Relaxed point defects in Bi2Mg4O9 (P3c1)

Each is one defect in a periodic cell, named by the atoms that it adds and removes. Nearby atoms may have rearranged, and its site needn't be the most stable one. Unless it was free, the lattice is the bulk crystal's, which may come from another functional.

One O vacancy (Bi16Mg32O71, charge +1, atomic moments summing to 0.9 μB), loosely relaxed in r2SCAN:
119
Lattice="10.6003 0 0 5.3002 9.1802 0 0 0 14.2262" pbc="T T T"
Bi 7.953 4.604 0.148
Bi 13.255 4.619 0.137
Bi 10.584 9.158 0.141
Bi 10.583 0.023 0.175
O 4.47 1.712 0.917
O 6.876 3.034 0.939
O 12.192 3.017 0.889
O 4.538 4.455 0.947
O 9.848 4.452 0.934
O 7.114 6.317 0.918
O 12.42 6.315 0.942
O 14.826 7.614 0.933
O 7.197 9.047 0.918
O 12.474 9.039 0.95
O 9.768 1.733 0.966
O 9.515 7.6 0.955
Mg 2.655 1.538 1.836
Mg 7.936 1.537 1.849
Mg 5.301 6.123 1.839
Mg 10.596 6.122 1.848
Mg 5.299 3.06 2.489
Mg 10.595 3.059 2.485
Mg 7.957 7.654 2.478
Mg 13.243 7.653 2.494
O 8.767 0.144 3.317
O 3.47 0.152 3.311
O 1.052 1.517 3.304
O 6.347 1.52 3.324
O 3.439 2.927 3.306
O 8.74 2.917 3.319
O 6.118 4.741 3.303
O 11.415 4.736 3.31
O 3.703 6.114 3.306
O 8.995 6.104 3.317
O 6.097 7.521 3.305
O 11.387 7.512 3.322
Mg 0.007 0.002 4.094
Mg 5.305 0 4.106
Mg 2.655 4.596 4.076
Mg 7.95 4.583 4.083
Bi 2.654 1.531 4.682
Bi 7.958 1.52 4.697
Bi 5.31 6.122 4.677
Bi 10.597 6.115 4.692
O 4.524 1.387 5.728
O 9.86 1.383 5.712
O 7.128 3.231 5.691
O 12.438 3.223 5.716
O 9.55 4.525 5.691
O 4.241 4.555 5.682
O 7.198 5.973 5.696
O 12.498 5.991 5.69
O 9.778 7.839 5.703
O 15.088 7.82 5.708
O 6.888 9.139 5.702
O 12.18 9.15 5.711
Mg 5.314 3.066 6.649
Mg 7.954 7.644 6.622
Mg 10.626 3.041 6.68
Mg 13.251 7.666 6.659
Bi 7.972 4.556 7.219
Bi 13.266 4.622 7.218
Bi 5.309 9.16 7.247
Bi 10.59 9.175 7.266
O 3.776 3.094 8.035
O 11.394 4.412 8.05
O 6.092 4.454 8.041
O 8.848 6.263 7.975
O 14.081 6.319 8.045
O 11.678 7.612 8.048
O 11.449 1.644 8.129
O 6.115 1.712 8.052
O 9.043 3.004 8.051
O 6.409 7.62 8.091
O 8.677 9.024 8.102
O 14.02 9.032 8.052
Mg 2.742 1.663 8.865
Mg 5.305 6.118 8.946
Mg 10.66 6.08 8.938
Mg 7.95 1.521 8.954
Mg 8.072 7.404 9.418
Mg 10.577 3.037 9.602
Mg 5.31 3.063 9.57
Mg 13.25 7.661 9.584
O 7.117 0.157 10.424
O 4.172 1.437 10.363
O 9.525 1.504 10.449
O 1.851 2.864 10.38
O 7.145 2.94 10.418
O 4.493 4.748 10.41
O 9.789 4.737 10.416
O 6.915 6.12 10.419
O 12.203 6.108 10.409
O 4.528 7.535 10.425
O 9.796 7.494 10.407
Mg 7.954 4.594 11.22
Mg 13.245 4.599 11.176
Mg 10.573 9.155 11.201
Mg 15.644 9.169 11.401
Bi 7.885 1.554 11.82
Bi 5.301 6.116 11.813
Bi 10.605 6.114 11.807
Bi 2.693 1.622 11.941
O 6.123 7.878 12.741
O 6.005 1.406 12.8
O 11.232 1.358 12.797
O 8.751 3.247 12.815
O 3.54 3.332 12.796
O 11.683 4.53 12.789
O 6.373 4.562 12.81
O 8.71 5.976 12.809
O 14.007 6.015 12.809
O 11.436 7.813 12.8
O 9.063 9.066 12.812
O 14.227 9.164 12.863
Mg 5.314 3.08 13.808
Mg 10.576 3.067 13.78
Mg 7.942 7.648 13.774
Mg 13.231 7.657 13.793

One Bi vacancy (Bi15Mg32O72, charge -5), loosely relaxed in r2SCAN:
119
Lattice="10.6003 0 0 5.3002 9.1802 0 0 0 14.2262" pbc="T T T"
Bi 7.948 4.592 0.093
Bi 10.686 0.198 0.518
Bi 2.771 4.427 0.491
Bi 10.4 9.153 0.49
O 9.508 1.852 0.747
O 4.79 4.608 0.747
O 9.545 7.316 0.746
O 4.454 1.885 0.811
O 12.036 2.917 0.811
O 7.361 8.964 0.81
O 6.886 3.031 0.914
O 9.83 4.451 0.913
O 7.131 6.288 0.913
O 12.515 6.238 1.032
O 14.844 7.723 1.033
O 12.395 8.994 1.033
Mg 10.643 6.054 1.849
Mg 5.339 6.19 1.848
Mg 7.867 1.529 1.85
Mg 2.655 1.53 1.988
Mg 10.514 3.018 2.364
Mg 5.302 3.158 2.367
Mg 8.034 7.598 2.366
O 3.887 0.05 2.61
O 0.747 1.19 2.599
O 3.313 3.339 2.61
Mg 13.25 7.65 2.55
O 8.766 0.154 3.318
O 6.323 1.573 3.302
O 8.714 2.93 3.306
O 11.376 4.688 3.3
O 6.13 4.76 3.307
O 3.701 6.101 3.318
O 9.007 6.081 3.307
O 6.149 7.508 3.3
O 11.384 7.513 3.318
Mg 0.16 0.08 4.093
Mg 5.146 0.101 4.089
Mg 2.639 4.406 4.09
Mg 7.95 4.59 4.117
Bi 7.943 1.508 4.695
Bi 5.286 6.137 4.696
Bi 10.623 6.122 4.695
O 4.712 1.35 5.696
O 9.851 1.426 5.65
O 7.137 3.243 5.71
O 12.374 3.403 5.695
O 4.262 4.523 5.65
O 9.524 4.558 5.711
O 7.19 5.969 5.713
O 12.471 6.078 5.717
O 9.74 7.815 5.651
O 14.998 7.762 5.713
O 6.765 9.014 5.694
O 12.282 9.109 5.719
Mg 5.273 3.021 6.65
Mg 10.647 3.054 6.648
Mg 7.931 7.693 6.649
Mg 13.251 7.648 6.72
Bi 5.279 0.062 7.193
Bi 13.206 4.539 7.193
Bi 5.367 9.166 7.193
Bi 7.95 4.588 7.263
O 6.148 1.715 8.11
O 11.41 1.715 8.089
O 3.73 3.03 8.089
O 9.02 3.013 8.059
O 6.051 4.449 8.06
O 11.34 4.463 8.111
O 14.038 6.245 8.055
O 8.779 6.303 8.059
O 6.363 7.586 8.111
O 11.641 7.669 8.057
O 8.709 9.021 8.089
O 14.073 9.03 8.058
Mg 2.65 1.529 8.973
Mg 7.966 1.507 8.995
Mg 5.274 6.115 8.995
Mg 10.611 6.143 8.994
Mg 5.303 3.043 9.6
Mg 10.609 3.068 9.601
Mg 13.25 7.649 9.617
Mg 7.933 7.652 9.602
O 7.139 0.127 10.449
O 7.174 2.898 10.437
O 9.803 4.763 10.438
O 6.874 6.103 10.435
O 1.83 0.145 10.493
O 4.255 1.513 10.49
O 9.571 1.511 10.482
O 1.857 2.928 10.493
O 4.473 4.722 10.48
O 12.218 6.119 10.451
O 4.49 7.518 10.451
O 9.804 7.531 10.481
Mg 7.951 4.588 11.193
Mg 5.322 0.001 11.356
Mg 13.238 4.608 11.357
Mg 5.287 9.156 11.365
Bi 2.649 1.528 11.876
Bi 7.95 1.489 11.865
Bi 5.265 6.133 11.865
Bi 10.632 6.142 11.868
O 8.779 3.289 12.746
O 6.409 4.518 12.745
O 8.66 5.958 12.744
O 6.082 7.803 12.846
O 6.095 1.36 12.852
O 11.351 1.359 12.877
O 3.453 3.257 12.871
O 11.672 4.599 12.85
O 14.018 5.966 12.89
O 11.41 7.826 12.888
O 9.045 9.148 12.87
O 14.321 9.157 12.888
Mg 5.354 3.049 13.667
Mg 10.581 3.113 13.664
Mg 7.912 7.606 13.665
Mg 13.254 7.653 13.833

One Bi vacancy (Bi15Mg32O72, charge -4, atomic moments summing to 0.8 μB), loosely relaxed in r2SCAN:
119
Lattice="10.6003 0 0 5.3002 9.1802 0 0 0 14.2262" pbc="T T T"
Bi 2.664 4.607 0.119
Bi 7.959 4.585 0.1
Bi 10.378 9.156 0.508
Bi 10.684 0.189 0.567
O 9.537 7.301 0.734
O 4.424 1.887 0.835
O 9.537 1.868 0.767
O 7.359 8.933 0.821
O 6.87 3.046 0.922
O 12.201 3.05 0.937
O 9.859 4.45 0.905
O 4.558 4.494 0.914
O 7.097 6.264 0.911
O 12.471 6.313 0.962
O 14.83 7.703 1.023
O 12.384 9.03 1.023
Mg 7.879 1.541 1.856
Mg 5.294 6.132 1.857
Mg 10.651 6.059 1.86
Mg 2.67 1.472 1.976
Mg 10.538 3.038 2.396
Mg 5.365 3.103 2.414
Mg 8.026 7.564 2.367
O 3.895 0.015 2.616
O 0.762 1.191 2.58
Mg 13.254 7.636 2.551
O 3.457 2.98 3.127
O 8.785 0.144 3.305
O 6.344 1.546 3.297
O 8.726 2.922 3.304
O 6.131 4.744 3.306
O 11.416 4.68 3.31
O 3.679 6.041 3.315
O 9.021 6.055 3.295
O 6.129 7.493 3.276
O 11.393 7.501 3.31
Mg 0.173 0.072 4.083
Mg 5.159 0.091 4.095
Mg 7.955 4.578 4.12
Mg 2.619 4.448 4.21
Bi 7.954 1.496 4.695
Bi 5.283 6.128 4.688
Bi 10.625 6.118 4.694
O 9.865 1.427 5.639
O 9.745 7.814 5.641
O 4.712 1.359 5.687
O 7.146 3.234 5.702
O 12.375 3.397 5.738
O 4.262 4.542 5.684
O 9.532 4.554 5.709
O 7.192 5.965 5.694
O 12.464 6.074 5.731
O 14.991 7.748 5.702
O 6.769 9.004 5.674
O 12.287 9.104 5.706
Mg 5.276 3.025 6.644
Mg 7.935 7.69 6.629
Mg 10.645 3.052 6.659
Mg 13.249 7.65 6.712
Bi 5.287 0.069 7.182
Bi 13.204 4.548 7.224
Bi 7.951 4.587 7.248
Bi 5.368 9.155 7.174
O 8.782 6.305 8.042
O 6.148 1.719 8.111
O 11.403 1.705 8.085
O 3.735 3.033 8.103
O 9.021 3.016 8.063
O 6.057 4.448 8.051
O 11.337 4.464 8.133
O 14.032 6.258 8.071
O 6.369 7.587 8.098
O 11.643 7.679 8.052
O 8.706 9.027 8.073
O 14.077 9.036 8.051
Mg 2.643 1.527 8.955
Mg 7.967 1.512 8.994
Mg 5.284 6.12 8.959
Mg 10.605 6.156 8.968
Mg 5.312 3.042 9.584
Mg 10.598 3.063 9.592
Mg 7.932 7.664 9.57
Mg 13.251 7.671 9.601
O 7.165 2.914 10.449
O 4.492 4.748 10.441
O 9.807 4.771 10.444
O 6.904 6.099 10.414
O 12.208 6.136 10.432
O 4.494 7.535 10.446
O 1.812 0.136 10.493
O 7.137 0.138 10.454
O 4.254 1.515 10.478
O 9.565 1.527 10.499
O 1.848 2.914 10.458
O 9.795 7.559 10.455
Mg 7.959 4.585 11.197
Mg 13.242 4.599 11.192
Mg 5.318 0.021 11.349
Mg 15.875 9.177 11.383
Bi 2.646 1.519 11.846
Bi 5.309 6.151 11.811
Bi 10.611 6.178 11.825
Bi 7.933 1.506 11.864
O 8.657 5.958 12.74
O 3.481 3.291 12.773
O 8.78 3.299 12.764
O 6.356 4.545 12.798
O 11.669 4.569 12.803
O 13.998 6.027 12.838
O 6.075 7.802 12.839
O 9.025 0.013 12.894
O 6.081 1.372 12.866
O 11.398 1.385 12.937
O 11.399 7.832 12.868
O 9.039 9.157 12.876
Mg 5.319 3.053 13.713
Mg 10.593 3.093 13.714
Mg 7.902 7.602 13.66
Mg 13.239 7.748 13.824

One interstitial O atom (Bi16Mg32O73, charge -2), loosely relaxed in r2SCAN:
121
Lattice="10.6003 0 0 5.3002 9.1802 0 0 0 14.2262" pbc="T T T"
Bi 0.006 0 0.137
Bi 5.293 0.004 0.135
Bi 2.646 4.58 0.138
Bi 7.949 4.59 0.145
O 4.468 1.708 0.95
O 9.786 1.713 0.936
O 6.878 3.018 0.929
O 4.542 4.437 0.935
O 9.846 4.446 0.931
O 7.123 6.303 0.932
O 12.422 6.301 0.918
O 9.522 7.614 0.935
O 14.827 7.605 0.915
O 12.497 9.037 0.915
O 12.183 3.014 0.954
O 7.194 9.043 0.951
Mg 7.962 1.528 1.839
Mg 5.292 6.109 1.843
Mg 10.597 6.126 1.844
Mg 2.649 1.529 1.945
Mg 5.295 3.047 2.51
Mg 10.614 3.059 2.515
Mg 13.252 7.647 2.486
Mg 7.939 7.657 2.51
O 6.393 1.497 3.231
O 6.05 7.488 3.244
O 8.786 0.15 3.275
O 8.743 2.929 3.305
O 6.112 4.734 3.307
O 11.409 4.777 3.258
O 3.684 6.08 3.281
O 8.992 6.106 3.304
O 11.379 7.529 3.276
O 3.44 0.143 3.35
O 1.064 1.538 3.36
O 3.454 2.901 3.358
Mg 5.309 0.019 4.052
Mg 7.948 4.59 4.109
Mg 13.231 4.573 4.081
Mg 5.314 9.17 4.065
Bi 7.944 1.511 4.681
Bi 5.283 6.131 4.686
Bi 10.611 6.131 4.685
Bi 2.663 1.519 4.817
O 4.895 1.403 5.519
O 6.714 8.871 5.549
O 12.287 3.468 5.588
O 9.844 1.405 5.676
O 7.144 3.246 5.682
O 4.235 4.541 5.685
O 9.524 4.568 5.687
O 7.182 5.971 5.687
O 12.479 6.071 5.688
O 9.751 7.834 5.671
O 14.983 7.767 5.685
O 12.283 9.093 5.68
Mg 5.299 3.062 6.672
Mg 10.589 3.068 6.675
Mg 7.945 7.659 6.686
Mg 13.244 7.652 6.705
O 2.764 1.421 6.79
Bi 5.287 0.056 7.169
Bi 7.945 4.59 7.236
Bi 13.209 4.577 7.199
Bi 5.331 9.16 7.18
O 8.994 3.026 8.049
O 6.068 4.465 8.05
O 11.661 7.671 8.042
O 14.048 9.021 8.05
O 6.121 1.729 8.068
O 11.333 4.457 8.072
O 8.77 6.278 8.051
O 14.033 6.283 8.052
O 6.374 7.608 8.078
O 11.236 1.69 8.171
O 3.78 3.224 8.207
O 8.867 8.842 8.236
Mg 2.652 1.522 8.799
Mg 7.961 1.51 8.934
Mg 5.27 6.118 8.939
Mg 10.603 6.161 8.936
Mg 5.313 3.081 9.592
Mg 10.573 3.064 9.587
Mg 7.952 7.619 9.606
Mg 13.246 7.652 9.558
O 1.835 0.134 10.418
O 7.137 0.143 10.429
O 4.263 1.528 10.421
O 1.84 2.929 10.42
O 7.154 2.931 10.443
O 9.779 4.731 10.442
O 6.904 6.101 10.444
O 12.204 6.113 10.428
O 4.499 7.515 10.434
O 9.536 1.526 10.451
O 4.5 4.746 10.456
O 9.803 7.491 10.465
Mg 10.597 0.006 11.185
Mg 2.651 4.587 11.184
Mg 7.948 4.588 11.224
Mg 10.592 9.175 11.183
Bi 2.648 1.53 11.755
Bi 7.94 1.528 11.805
Bi 5.299 6.126 11.809
Bi 10.605 6.108 11.809
O 6.047 1.396 12.814
O 11.362 1.388 12.813
O 3.47 3.232 12.813
O 8.774 3.234 12.826
O 11.665 4.536 12.816
O 6.363 4.551 12.827
O 8.706 5.978 12.828
O 14 5.978 12.82
O 6.135 7.831 12.815
O 11.425 7.831 12.819
O 9.011 9.147 12.812
O 14.317 9.138 12.818
Mg 5.292 3.059 13.788
Mg 10.602 3.052 13.79
Mg 13.247 7.649 13.776
Mg 7.953 7.655 13.789

One interstitial O atom (Bi16Mg32O73, charge -1, atomic moments summing to 0.9 μB), loosely relaxed in r2SCAN:
121
Lattice="10.6003 0 0 5.3002 9.1802 0 0 0 14.2262" pbc="T T T"
Bi 5.297 0.002 0.133
Bi 2.648 4.583 0.135
Bi 7.948 4.594 0.141
Bi 5.303 9.178 0.134
O 4.473 1.709 0.943
O 9.79 1.711 0.938
O 6.878 3.022 0.928
O 12.181 3.019 0.947
O 4.543 4.442 0.932
O 9.843 4.448 0.93
O 7.124 6.306 0.935
O 12.427 6.3 0.922
O 9.523 7.619 0.937
O 14.828 7.607 0.922
O 7.191 9.042 0.947
O 12.499 9.036 0.919
Mg 7.965 1.531 1.832
Mg 5.297 6.118 1.841
Mg 10.598 6.127 1.836
Mg 2.651 1.533 1.903
Mg 5.309 3.056 2.489
Mg 10.615 3.063 2.502
Mg 7.945 7.663 2.499
Mg 13.257 7.656 2.48
O 6.394 1.504 3.239
O 3.448 0.16 3.339
O 8.795 0.151 3.287
O 3.459 2.927 3.327
O 8.752 2.93 3.307
O 6.117 4.742 3.306
O 11.406 4.775 3.269
O 3.697 6.102 3.289
O 8.989 6.112 3.305
O 6.076 7.512 3.287
O 11.384 7.527 3.283
O 1.076 1.544 3.36
Mg 5.317 0.02 4.047
Mg 0.026 0.01 4.095
Mg 7.953 4.59 4.102
Mg 13.234 4.596 4.063
Bi 7.955 1.515 4.676
Bi 5.294 6.13 4.686
Bi 10.598 6.136 4.682
Bi 2.688 1.557 4.777
O 4.836 1.416 5.519
O 12.327 3.418 5.591
O 9.845 1.392 5.692
O 7.148 3.247 5.677
O 4.232 4.551 5.68
O 9.531 4.567 5.693
O 7.181 5.971 5.698
O 12.485 6.056 5.68
O 9.746 7.842 5.677
O 15.033 7.799 5.697
O 6.809 9.007 5.65
O 12.253 9.109 5.68
Mg 5.323 3.072 6.644
Mg 10.588 3.06 6.672
Mg 7.946 7.63 6.701
Mg 13.242 7.66 6.689
O 2.8 1.451 6.856
Bi 5.286 0.032 7.191
Bi 7.943 4.579 7.246
Bi 13.212 4.604 7.197
Bi 5.297 9.161 7.23
O 8.996 3.017 8.048
O 6.054 4.448 8.042
O 14.048 6.29 8.045
O 11.658 7.646 8.034
O 6.112 1.724 8.051
O 3.747 3.123 8.08
O 11.34 4.45 8.057
O 8.759 6.265 8.061
O 6.363 7.605 8.075
O 14.01 9.018 8.059
O 11.251 1.686 8.163
O 8.834 8.839 8.214
Mg 2.623 1.492 8.889
Mg 7.945 1.513 8.946
Mg 5.278 6.108 8.944
Mg 10.597 6.148 8.942
Mg 5.305 3.061 9.583
Mg 10.57 3.058 9.598
Mg 7.948 7.611 9.622
Mg 13.236 7.65 9.573
O 1.833 0.132 10.428
O 7.128 0.142 10.429
O 4.246 1.522 10.414
O 9.532 1.517 10.448
O 1.844 2.918 10.417
O 7.15 2.922 10.432
O 4.486 4.733 10.431
O 9.778 4.729 10.439
O 6.895 6.09 10.435
O 12.198 6.107 10.424
O 4.497 7.507 10.429
O 9.8 7.489 10.463
Mg 7.944 4.58 11.219
Mg 13.245 4.582 11.187
Mg 10.585 9.174 11.187
Mg 15.892 9.178 11.197
Bi 2.644 1.529 11.781
Bi 7.937 1.525 11.809
Bi 5.292 6.113 11.804
Bi 10.6 6.106 11.811
O 6.044 1.393 12.811
O 11.357 1.388 12.814
O 3.471 3.234 12.811
O 8.768 3.234 12.821
O 6.36 4.549 12.819
O 11.665 4.536 12.812
O 8.701 5.977 12.824
O 13.998 5.975 12.81
O 6.126 7.824 12.811
O 11.424 7.826 12.817
O 9.011 9.144 12.812
O 14.316 9.136 12.815
Mg 5.294 3.058 13.783
Mg 10.597 3.054 13.787
Mg 13.248 7.647 13.775
Mg 7.949 7.654 13.786

One interstitial Mg atom (Bi16Mg33O72, charge +2), loosely relaxed in r2SCAN:
121
Lattice="10.6003 0 0 5.3002 9.1802 0 0 0 14.2262" pbc="T T T"
Bi -0.001 -0.001 0.136
Bi 7.961 4.587 0.099
Bi 13.246 4.599 0.1
Bi 10.592 9.171 0.1
O 4.436 1.718 0.851
O 6.893 2.982 0.851
O 9.832 4.436 0.946
O 4.57 4.477 0.85
O 12.441 6.296 0.945
O 9.526 7.626 0.946
O 9.799 1.713 0.954
O 12.208 3.042 0.959
O 7.13 6.265 0.958
O 14.815 7.629 0.953
O 7.184 9.015 0.954
O 12.46 9.05 0.958
Mg 2.65 1.511 1.817
Mg 7.966 1.537 1.816
Mg 5.284 6.129 1.816
Mg 10.6 6.119 1.82
Mg 5.299 3.059 2.074
Mg 10.588 3.067 2.457
Mg 13.248 7.632 2.456
Mg 7.964 7.654 2.456
O 3.47 0.167 3.325
O 8.733 0.154 3.3
O 1.07 1.536 3.3
O 8.718 2.918 3.323
O 11.393 4.727 3.311
O 3.712 6.087 3.323
O 9 6.126 3.31
O 6.098 7.482 3.299
O 11.407 7.498 3.31
O 6.257 1.647 3.405
O 3.601 2.933 3.403
O 6.042 4.591 3.405
Mg 7.971 4.618 4.067
Mg 13.214 4.59 4.069
Mg 10.617 9.143 4.065
Mg 5.3 9.177 4.059
Mg 5.3 3.057 4.515
Bi 2.612 1.494 4.717
Bi 7.999 1.513 4.716
Bi 10.6 6.115 4.684
Bi 5.288 6.167 4.717
O 9.876 1.389 5.683
O 4.549 1.533 5.724
O 6.997 3.169 5.722
O 12.443 3.242 5.681
O 4.351 4.471 5.721
O 9.494 4.532 5.677
O 7.187 5.958 5.681
O 12.524 5.954 5.678
O 9.782 7.866 5.677
O 15.057 7.855 5.683
O 6.867 9.109 5.683
O 12.17 9.151 5.681
Mg 10.596 3.06 6.66
Mg 7.954 7.648 6.66
Mg 13.25 7.644 6.661
Mg 5.298 3.057 7.034
Bi 7.959 4.603 7.266
Bi 13.231 4.587 7.266
Bi 5.3 9.178 7.275
Bi 10.61 9.163 7.266
O 11.428 1.719 8.026
O 9.001 3.002 8.011
O 11.331 4.444 8.023
O 8.785 6.32 8.023
O 14.097 6.29 8.011
O 6.377 7.601 8.027
O 11.683 7.589 8.023
O 13.996 9.033 8.028
O 8.702 9.059 8.011
O 6.103 1.655 8.157
O 3.683 3.064 8.158
O 6.113 4.454 8.156
Mg 2.635 1.526 8.979
Mg 7.959 1.516 8.979
Mg 5.305 6.132 8.978
Mg 10.599 6.119 8.953
Mg 10.597 3.059 9.606
Mg 7.952 7.65 9.606
Mg 13.25 7.645 9.606
Mg 5.299 3.058 9.767
O 1.83 0.143 10.413
O 7.157 0.138 10.433
O 4.239 1.507 10.448
O 9.559 1.511 10.413
O 1.841 2.91 10.433
O 7.173 2.916 10.449
O 9.777 4.744 10.402
O 4.486 4.752 10.448
O 6.9 6.127 10.431
O 12.201 6.093 10.402
O 4.509 7.521 10.413
O 9.821 7.518 10.403
Mg 7.947 4.602 11.192
Mg 13.24 4.58 11.192
Mg 5.299 9.179 11.199
Mg 10.612 9.174 11.192
Bi 2.631 1.515 11.808
Bi 7.972 1.519 11.809
Bi 5.297 6.142 11.808
Bi 10.599 6.118 11.786
O 6.054 1.369 12.776
O 11.353 1.388 12.825
O 8.796 3.236 12.806
O 3.459 3.25 12.775
O 6.386 4.557 12.775
O 11.658 4.552 12.808
O 8.714 5.986 12.808
O 13.998 5.998 12.807
O 6.126 7.832 12.825
O 11.427 7.818 12.807
O 9.005 9.123 12.807
O 14.32 9.137 12.825
Mg 5.3 3.059 13.617
Mg 10.609 3.06 13.783
Mg 7.946 7.641 13.783
Mg 13.244 7.657 13.782

One interstitial Bi atom (Bi17Mg32O72, charge +5), loosely relaxed in r2SCAN:
121
Lattice="10.6003 0 0 5.3002 9.1802 0 0 0 14.2262" pbc="T T T"
Bi 7.929 4.56 0.146
Bi 13.235 4.623 0.146
Bi 5.335 9.177 0.146
O 9.816 1.713 0.909
O 12.158 3.054 0.909
O 9.826 4.41 0.909
O 7.171 6.301 0.949
O 6.851 2.981 0.958
O 4.52 4.409 0.95
O 12.405 6.346 0.957
O 14.809 7.65 0.95
O 7.242 9.035 0.956
O 4.553 1.505 1.097
O 9.671 7.781 1.097
O 12.278 9.074 1.096
Mg 8.04 1.538 1.765
Mg 2.599 1.604 1.764
Mg 10.562 6.037 1.763
Mg 5.3 6.12 1.85
Mg 5.302 -0.001 2.395
Mg 10.6 3.059 2.42
Mg 5.275 3.114 2.516
Mg 7.916 7.601 2.516
Mg 13.311 7.644 2.516
O 1.049 1.451 3.231
O 8.683 2.955 3.232
O 11.47 4.772 3.231
O 8.735 0.211 3.282
O 3.4 2.869 3.28
O 6.098 4.745 3.313
O 3.709 6.117 3.313
O 9.067 6.099 3.279
O 6.094 7.499 3.313
O 3.634 0.029 3.563
O 6.159 1.428 3.563
O 11.409 7.722 3.564
Mg 2.699 4.599 4.075
Mg 7.919 4.627 4.074
Mg 5.285 9.134 4.075
Bi 2.505 1.611 4.707
Bi 8.092 1.615 4.708
Bi 10.603 5.953 4.706
Bi 5.3 6.12 4.715
Bi 5.301 0 4.977
O 9.947 1.403 5.655
O 7.103 3.214 5.691
O 12.361 3.321 5.655
O 4.223 4.533 5.687
O 9.493 4.455 5.654
O 7.213 5.981 5.687
O 12.481 6.013 5.692
O 15.065 7.847 5.687
O 6.917 9.134 5.692
O 7.106 0.152 5.919
O 4.265 1.49 5.917
O 9.828 7.538 5.917
Mg 5.283 3.04 6.725
Mg 10.601 3.06 6.69
Mg 7.977 7.645 6.726
Mg 13.242 7.674 6.726
Bi 2.667 4.61 7.245
Bi 7.924 4.594 7.245
Bi 5.311 9.154 7.246
O 11.394 1.707 8.031
O 9.034 3.05 8.031
O 11.376 4.422 8.032
O 6.142 1.762 8.108
O 3.704 3.06 8.089
O 6.043 4.447 8.05
O 8.749 6.268 8.089
O 14.081 6.312 8.051
O 6.379 7.6 8.051
O 11.705 7.571 8.108
O 8.656 9.028 8.108
O 14.049 9.031 8.09
Bi 5.302 0.001 8.691
Mg 2.576 1.579 8.896
Mg 8.031 1.571 8.895
Mg 10.596 6.031 8.896
Mg 5.301 6.121 8.961
Mg 5.326 3.135 9.592
Mg 10.6 3.059 9.568
Mg 7.874 7.635 9.593
Mg 13.303 7.59 9.593
O 6.989 0.133 10.283
O 4.34 1.395 10.282
O 9.873 7.648 10.283
O 1.816 0.16 10.429
O 9.54 1.49 10.399
O 1.889 2.927 10.399
O 7.18 2.937 10.43
O 9.772 4.762 10.4
O 12.206 6.082 10.429
O 4.497 4.736 10.458
O 6.902 6.117 10.459
O 4.503 7.507 10.459
Mg 2.673 4.582 11.214
Mg 7.947 4.613 11.214
Mg 15.883 9.164 11.213
Mg 10.6 9.179 11.381
Bi 2.595 1.533 11.774
Bi 7.98 1.575 11.774
Bi 5.301 6.119 11.82
Bi 10.627 6.07 11.774
O 6.03 1.445 12.73
O 11.486 7.825 12.731
O 8.984 9.09 12.729
O 11.336 1.376 12.802
O 3.487 3.143 12.829
O 8.774 3.263 12.802
O 11.691 4.539 12.802
O 6.385 4.56 12.837
O 8.787 6.038 12.831
O 14.007 5.961 12.838
O 6.109 7.84 12.836
O 14.229 9.178 12.828
Mg 10.6 3.06 13.742
Mg 5.298 3.085 13.802
Mg 7.93 7.636 13.801
Mg 13.272 7.641 13.802
Bi 5.3 0.001 14.082
